Relaxed structures: P63/mcm Y5Si3(10-10) on P21/m MoTe2(001)

2 cells of Y5Si3(10-10) on 5 of MoTe2(001), with [0001] along [100]; the film is strained by +3.6% and −0.7% in the plane and −0.7% along its normal. The learned potential PET-MAD placed the film on the substrate, for up to three pairs of terminations. DFT then relaxed up to 6 Å on each side of the interface, with the rest of the substrate held and the rest of the film rigid, and the same atoms of each slab alone.

The interface (20 Mo, 24 Si, 40 Te and 40 Y atoms), relaxed in r2SCAN+rVV10:
124
Lattice="0 6.3308 0 -17.4863 0 0 0 0 40.32" pbc="T T F"
Te -16.607 5.041 7.265
Te -13.11 5.041 7.265
Te -9.613 5.041 7.265
Te -6.115 5.041 7.265
Te -2.618 5.041 7.265
Te -14.861 1.897 7.835
Te -11.364 1.897 7.835
Te -7.867 1.897 7.835
Te -4.369 1.897 7.835
Te -0.872 1.897 7.835
Mo -14.86 4.376 9.216
Mo -11.363 4.376 9.216
Mo -7.865 4.376 9.216
Mo -4.368 4.376 9.216
Mo -0.871 4.376 9.216
Mo -16.612 0.332 9.415
Mo -13.115 0.332 9.415
Mo -9.618 0.332 9.415
Mo -6.121 0.332 9.415
Mo -2.623 0.332 9.415
Te -16.611 2.803 10.764
Te -13.113 2.803 10.764
Te -9.616 2.803 10.764
Te -6.119 2.803 10.764
Te -2.622 2.803 10.764
Te -14.863 5.999 11.365
Te -11.366 5.999 11.365
Te -7.869 5.999 11.365
Te -4.372 5.999 11.365
Te -0.874 5.999 11.365
Te -4.314 3.373 14.239
Te -11.397 3.364 14.262
Te -7.875 3.488 14.317
Te -14.802 3.337 14.353
Te -0.834 3.452 14.512
Te -13.072 0.174 14.83
Te -9.678 0.194 14.774
Te -2.608 0.202 14.835
Te -6.082 0.343 14.865
Te -16.547 0.29 15.048
Mo -9.763 4.079 16.216
Mo -5.974 4.144 16.168
Mo -8.082 1.752 16.318
Mo -13.045 4.068 16.295
Mo -2.788 4.079 16.321
Mo -11.341 1.741 16.417
Mo -4.217 1.787 16.411
Mo -16.383 4.048 16.354
Mo -14.549 1.719 16.477
Mo -1.087 1.712 16.498
Te -7.853 5.626 17.681
Te -0.889 5.513 17.825
Te -11.315 5.656 17.817
Te -4.401 5.707 17.847
Te -14.735 5.587 17.877
Te -16.573 2.175 18.23
Te -6.218 2.482 18.155
Te -9.634 2.457 18.36
Te -12.915 2.485 18.497
Te -2.651 2.452 18.545
Y -16.72 4.295 20.32
Y -7.924 4.048 20.413
Y -5.84 0.637 20.455
Y -14.744 0.952 20.461
Y -2.62 5.479 20.557
Y -11.49 5.49 20.944
Y -11.161 2.319 21.111
Si -8.6 0.641 21.509
Y -2.462 2.356 21.48
Si -5.231 4.01 21.55
Si -17.451 0.631 21.596
Si -14.087 3.953 21.554
Si -13.041 0.868 22.944
Si -9.607 4.033 22.94
Si -0.819 4.271 22.918
Si -4.294 0.625 22.965
Y -6.98 2.358 23.348
Y -15.874 2.419 23.383
Y -6.952 5.522 23.519
Y -15.587 5.576 23.503
Y -12.389 3.909 24.041
Y -10.279 0.733 24.055
Y -1.549 0.671 24.14
Y -3.642 4.037 24.081
Si -16.673 0.799 25.852
Y -13.471 0.791 25.853
Si -7.93 0.799 25.852
Y -4.728 0.791 25.853
Si -14.73 3.95 25.854
Si -5.987 3.95 25.854
Y -9.192 3.951 25.854
Y -0.449 3.951 25.854
Y -10.266 0.782 27.63
Y -1.523 0.782 27.63
Y -12.398 3.956 27.632
Y -3.654 3.956 27.632
Y -15.703 2.372 28.26
Y -6.96 2.372 28.26
Y -15.701 5.536 28.256
Y -6.957 5.536 28.256
Si -13.05 0.788 28.68
Si -4.307 0.788 28.68
Si -9.609 3.956 28.681
Si -0.866 3.956 28.681
Si -17.38 0.787 30.384
Si -8.637 0.787 30.384
Si -14.02 3.957 30.391
Si -5.276 3.957 30.391
Y -11.332 2.369 30.611
Y -2.589 2.369 30.611
Y -11.329 5.535 30.62
Y -2.586 5.535 30.62
Y -14.615 0.784 31.283
Y -5.872 0.784 31.283
Y -16.79 3.951 31.284
Y -8.047 3.951 31.284
Si -12.422 0.787 32.93
Si -3.679 0.787 32.93
Si -10.238 3.945 32.927
Si -1.495 3.945 32.927
Y -9.619 0.798 33.14
Y -0.875 0.798 33.14
Y -13.043 3.945 33.146
Y -4.3 3.945 33.146

The strained slab of P63/mcm Y5Si3(10-10) alone (24 Si and 40 Y atoms), relaxed in r2SCAN+rVV10:
64
Lattice="0 6.3308 0 -17.4863 0 0 0 0 25.6" pbc="T T F"
Y -14.544 0.867 6.508
Y -5.8 0.865 6.51
Y -16.801 4.02 6.517
Y -8.058 4.031 6.516
Y -11.254 2.375 7.011
Y -2.515 2.376 7.039
Y -11.352 5.538 7.042
Y -2.604 5.539 7.011
Si -17.342 0.782 7.288
Si -8.598 0.783 7.286
Si -14.003 3.945 7.289
Si -5.26 3.951 7.287
Si -12.981 0.838 8.959
Si -4.236 0.815 8.96
Si -9.619 3.982 8.96
Si -0.877 4.003 8.96
Y -15.7 2.388 9.405
Y -6.949 2.389 9.401
Y -15.634 5.552 9.4
Y -6.905 5.552 9.404
Y -10.225 0.786 10.025
Y -1.482 0.775 10.025
Y -12.377 3.939 10.027
Y -3.634 3.954 10.027
Si -16.643 0.807 11.798
Y -13.441 0.798 11.799
Si -7.9 0.807 11.798
Y -4.698 0.798 11.799
Si -14.7 3.958 11.8
Y -9.162 3.959 11.8
Si -5.957 3.958 11.8
Y -0.418 3.959 11.8
Y -10.236 0.79 13.575
Y -1.493 0.79 13.575
Y -12.367 3.963 13.578
Y -3.624 3.963 13.578
Y -15.673 2.38 14.206
Y -6.93 2.38 14.206
Y -15.67 5.544 14.202
Y -6.927 5.544 14.202
Si -13.02 0.796 14.625
Si -4.277 0.796 14.625
Si -9.578 3.963 14.626
Si -0.835 3.963 14.626
Si -17.35 0.795 16.33
Si -8.607 0.795 16.33
Si -13.989 3.965 16.337
Si -5.246 3.965 16.337
Y -11.302 2.377 16.557
Y -2.558 2.377 16.557
Y -11.299 5.542 16.566
Y -2.556 5.542 16.566
Y -14.585 0.791 17.229
Y -5.842 0.791 17.229
Y -16.76 3.958 17.229
Y -8.017 3.958 17.229
Si -12.392 0.795 18.875
Si -3.648 0.795 18.875
Si -10.208 3.953 18.873
Si -1.465 3.953 18.873
Y -9.588 0.806 19.085
Y -0.845 0.806 19.085
Y -13.012 3.953 19.092
Y -4.269 3.953 19.092

The interface (20 Mo, 24 Si, 40 Te and 40 Y atoms), relaxed in r2SCAN+rVV10:
124
Lattice="0 6.3308 0 -17.4863 0 0 0 0 40.32" pbc="T T F"
Te -14.863 3.628 7.262
Te -11.366 3.628 7.262
Te -7.869 3.628 7.262
Te -4.371 3.628 7.262
Te -0.874 3.628 7.262
Te -16.612 0.441 7.834
Te -13.115 0.441 7.834
Te -9.618 0.441 7.834
Te -6.12 0.441 7.834
Te -2.623 0.441 7.834
Mo -16.611 4.297 9.21
Mo -13.113 4.297 9.21
Mo -9.616 4.297 9.21
Mo -6.119 4.297 9.21
Mo -2.622 4.297 9.21
Mo -14.866 2.01 9.414
Mo -11.368 2.01 9.414
Mo -7.871 2.01 9.414
Mo -4.374 2.01 9.414
Mo -0.877 2.01 9.414
Te -14.87 5.863 10.761
Te -11.373 5.863 10.761
Te -7.876 5.863 10.761
Te -4.378 5.863 10.761
Te -0.881 5.863 10.761
Te -16.612 2.672 11.363
Te -13.115 2.672 11.363
Te -9.617 2.672 11.363
Te -6.12 2.672 11.363
Te -2.623 2.672 11.363
Te -13.172 5.272 14.283
Te -6.085 5.285 14.312
Te -9.61 5.15 14.371
Te -2.68 5.312 14.4
Te -16.655 5.193 14.552
Te -7.812 2.121 14.832
Te -11.409 1.986 14.895
Te -14.875 2.113 14.886
Te -4.412 2.146 14.872
Te -0.937 2.023 15.091
Mo -11.512 4.505 16.219
Mo -7.717 4.567 16.265
Mo -4.431 4.578 16.344
Mo -9.436 0.561 16.372
Mo -14.705 4.574 16.36
Mo -1.103 4.59 16.401
Mo -13.244 0.519 16.46
Mo -16.397 0.597 16.544
Mo -6.126 0.576 16.466
Mo -2.945 0.602 16.523
Te -9.639 3.019 17.741
Te -13.082 2.935 17.888
Te -6.172 2.991 17.858
Te -16.59 3.129 17.865
Te -2.751 3.058 17.934
Te -11.272 6.15 18.223
Te -0.914 0.139 18.268
Te -7.845 6.202 18.399
Te -14.833 6.194 18.591
Te -4.564 6.163 18.556
Y -0.722 4.36 20.368
Y -2.702 1.359 20.516
Y -11.596 1.694 20.508
Y -9.516 4.598 20.463
Y -14.829 3.173 20.607
Y -5.917 3.182 20.982
Y -6.317 0.022 21.163
Y -14.994 6.298 21.53
Si -8.836 1.707 21.574
Si -12.21 4.651 21.605
Si -3.349 4.727 21.617
Si -17.477 1.704 21.652
Si -4.402 1.453 22.995
Si -13.148 1.692 23.017
Si -16.626 4.377 22.97
Si -7.834 4.61 22.99
Y -1.554 6.24 23.444
Y -10.444 6.301 23.398
Y -10.498 3.136 23.578
Y -1.862 3.083 23.554
Y -7.157 1.608 24.111
Y -13.799 4.623 24.131
Y -5.051 4.757 24.091
Y -15.888 1.657 24.197
Y -12.713 1.535 25.909
Si -9.508 1.534 25.908
Y -3.97 1.535 25.909
Si -0.765 1.534 25.908
Y -16.993 4.706 25.908
Si -11.451 4.714 25.907
Y -8.249 4.706 25.908
Si -2.708 4.714 25.907
Y -15.919 1.54 27.686
Y -7.176 1.54 27.686
Y -13.787 4.697 27.684
Y -5.044 4.697 27.684
Y -10.479 3.12 28.31
Y -1.735 3.12 28.31
Y -10.481 6.287 28.314
Y -1.738 6.287 28.314
Si -13.13 1.54 28.735
Si -4.387 1.54 28.735
Si -16.571 4.703 28.734
Si -7.828 4.703 28.734
Si -8.798 1.541 30.445
Si -0.054 1.541 30.445
Si -12.158 4.702 30.438
Si -3.415 4.702 30.438
Y -14.85 3.119 30.674
Y -6.107 3.119 30.674
Y -14.853 6.284 30.665
Y -6.11 6.284 30.665
Y -11.568 1.535 31.338
Y -2.825 1.535 31.338
Y -9.393 4.699 31.337
Y -0.65 4.699 31.337
Si -13.759 1.529 32.982
Si -5.016 1.529 32.982
Si -15.943 4.702 32.984
Si -7.2 4.702 32.984
Y -16.564 1.53 33.201
Y -7.821 1.53 33.201
Y -13.14 4.713 33.194
Y -4.397 4.713 33.194

The interface (20 Mo, 24 Si, 40 Te and 40 Y atoms), relaxed in r2SCAN+rVV10:
124
Lattice="0 6.3308 0 -17.4863 0 0 0 0 40.32" pbc="T T F"
Te -16.607 5.041 7.279
Te -13.11 5.041 7.279
Te -9.613 5.041 7.279
Te -6.115 5.041 7.279
Te -2.618 5.041 7.279
Te -14.861 1.897 7.849
Te -11.364 1.897 7.849
Te -7.867 1.897 7.849
Te -4.369 1.897 7.849
Te -0.872 1.897 7.849
Mo -14.86 4.376 9.23
Mo -11.363 4.376 9.23
Mo -7.865 4.376 9.23
Mo -4.368 4.376 9.23
Mo -0.871 4.376 9.23
Mo -16.612 0.332 9.43
Mo -13.115 0.332 9.43
Mo -9.618 0.332 9.43
Mo -6.121 0.332 9.43
Mo -2.623 0.332 9.43
Te -16.611 2.803 10.779
Te -13.113 2.803 10.779
Te -9.616 2.803 10.779
Te -6.119 2.803 10.779
Te -2.622 2.803 10.779
Te -14.863 5.999 11.379
Te -11.366 5.999 11.379
Te -7.869 5.999 11.379
Te -4.372 5.999 11.379
Te -0.874 5.999 11.379
Te -7.902 3.43 14.243
Te -11.395 3.342 14.329
Te -4.32 3.386 14.343
Te -0.92 3.353 14.432
Te -14.865 3.426 14.582
Te -9.705 0.17 14.801
Te -2.609 0.195 14.912
Te -6.094 0.322 14.909
Te -13.094 0.179 14.98
Te -16.632 0.32 15.135
Mo -9.65 4.047 16.238
Mo -6.133 4.098 16.179
Mo -8.107 1.734 16.305
Mo -12.909 4.05 16.411
Mo -16.797 4.079 16.415
Mo -2.665 4.054 16.388
Mo -11.338 1.726 16.502
Mo -4.2 1.775 16.484
Mo -14.617 1.745 16.623
Mo -1.113 1.759 16.611
Te -7.885 5.631 17.701
Te -14.819 5.526 17.813
Te -4.436 5.641 17.811
Te -0.98 5.655 17.912
Te -11.287 5.614 17.984
Te -6.244 2.403 18.15
Te -16.617 2.32 18.393
Te -9.589 2.355 18.379
Te -12.884 2.497 18.592
Te -2.727 2.458 18.728
Y -14.548 0.748 20.425
Y -9.162 4.528 20.429
Y -5.553 0.716 20.526
Y -0.506 4.127 20.526
Si -8.371 0.973 21.014
Si -15.188 4.029 21.001
Si -6.404 4.15 20.992
Si -17.267 0.83 21.058
Y -12.928 4.053 22.526
Y -1.971 0.912 22.59
Y -10.654 0.976 22.56
Y -4.187 4.054 22.564
Y -7.43 2.545 23.108
Y -16.2 2.469 23.156
Y -16.143 5.629 23.19
Y -7.417 5.692 23.224
Si -13.463 0.911 23.36
Si -4.731 0.918 23.41
Si -10.144 4.135 23.351
Si -1.409 4.084 23.412
Si -0.419 0.898 25.14
Si -9.155 0.958 25.139
Si -14.446 4.063 25.131
Si -5.711 4.073 25.143
Y -11.806 2.507 25.546
Y -3.063 2.507 25.546
Y -11.809 5.671 25.55
Y -3.066 5.671 25.55
Y -15.115 0.923 26.174
Y -6.372 0.923 26.174
Y -17.242 4.09 26.178
Y -8.499 4.09 26.178
Si -12.778 0.935 27.952
Y -9.576 0.926 27.953
Si -4.035 0.935 27.952
Y -0.833 0.926 27.953
Y -14.039 4.087 27.954
Si -10.835 4.086 27.953
Y -5.296 4.087 27.954
Si -2.092 4.086 27.953
Y -15.103 0.92 29.728
Y -6.36 0.92 29.728
Y -17.256 4.091 29.729
Y -8.513 4.091 29.729
Y -11.802 5.673 30.345
Y -3.058 5.673 30.345
Y -11.808 2.51 30.351
Y -3.065 2.51 30.351
Si -9.115 0.923 30.791
Si -0.372 0.923 30.791
Si -14.495 4.096 30.793
Si -5.752 4.096 30.793
Si -13.478 0.919 32.47
Si -4.735 0.919 32.47
Si -10.136 4.091 32.47
Si -1.393 4.091 32.47
Y -16.183 2.511 32.719
Y -7.439 2.511 32.719
Y -16.176 5.677 32.729
Y -7.433 5.677 32.729
Y -10.679 0.926 33.243
Y -1.936 0.926 33.243
Y -12.931 4.098 33.238
Y -4.188 4.098 33.238

The strained slab of P63/mcm Y5Si3(10-10) alone (24 Si and 40 Y atoms), relaxed in r2SCAN+rVV10:
64
Lattice="0 6.3308 0 -17.4863 0 0 0 0 25.6" pbc="T T F"
Y -14.509 0.946 6.449
Y -5.766 0.946 6.449
Y -9.175 4.099 6.449
Y -0.432 4.099 6.449
Si -17.296 0.939 6.711
Si -8.553 0.939 6.711
Si -15.131 4.1 6.711
Si -6.388 4.1 6.711
Y -10.729 0.937 8.406
Y -1.985 0.937 8.406
Y -12.955 4.103 8.406
Y -4.212 4.103 8.406
Y -16.215 2.521 9.026
Y -7.472 2.521 9.026
Y -16.212 5.686 9.019
Y -7.469 5.686 9.019
Si -13.523 0.939 9.231
Si -4.779 0.939 9.231
Si -10.16 4.104 9.232
Si -1.417 4.104 9.232
Si -9.182 0.935 10.979
Si -0.439 0.935 10.979
Si -14.5 4.104 10.979
Si -5.757 4.104 10.979
Y -11.84 2.521 11.394
Y -3.097 2.521 11.394
Y -11.842 5.686 11.398
Y -3.099 5.686 11.398
Y -15.149 0.938 12.022
Y -6.406 0.938 12.022
Y -17.276 4.104 12.026
Y -8.532 4.104 12.026
Si -12.811 0.949 13.8
Y -9.61 0.941 13.801
Si -4.068 0.949 13.8
Y -0.866 0.941 13.801
Y -14.073 4.101 13.802
Si -10.869 4.1 13.801
Y -5.33 4.101 13.802
Si -2.126 4.1 13.801
Y -15.136 0.935 15.575
Y -6.393 0.935 15.575
Y -17.29 4.106 15.577
Y -8.547 4.106 15.577
Y -11.842 2.524 16.199
Y -3.099 2.524 16.199
Y -11.835 5.688 16.193
Y -3.092 5.688 16.193
Si -9.149 0.938 16.639
Si -0.406 0.938 16.639
Si -14.528 4.111 16.641
Si -5.785 4.111 16.641
Si -13.512 0.934 18.318
Si -4.769 0.934 18.318
Si -10.17 4.106 18.317
Si -1.427 4.106 18.317
Y -16.216 2.525 18.567
Y -7.473 2.525 18.567
Y -16.21 5.691 18.577
Y -7.467 5.691 18.577
Y -10.713 0.941 19.09
Y -1.97 0.941 19.09
Y -12.965 4.113 19.086
Y -4.221 4.113 19.086
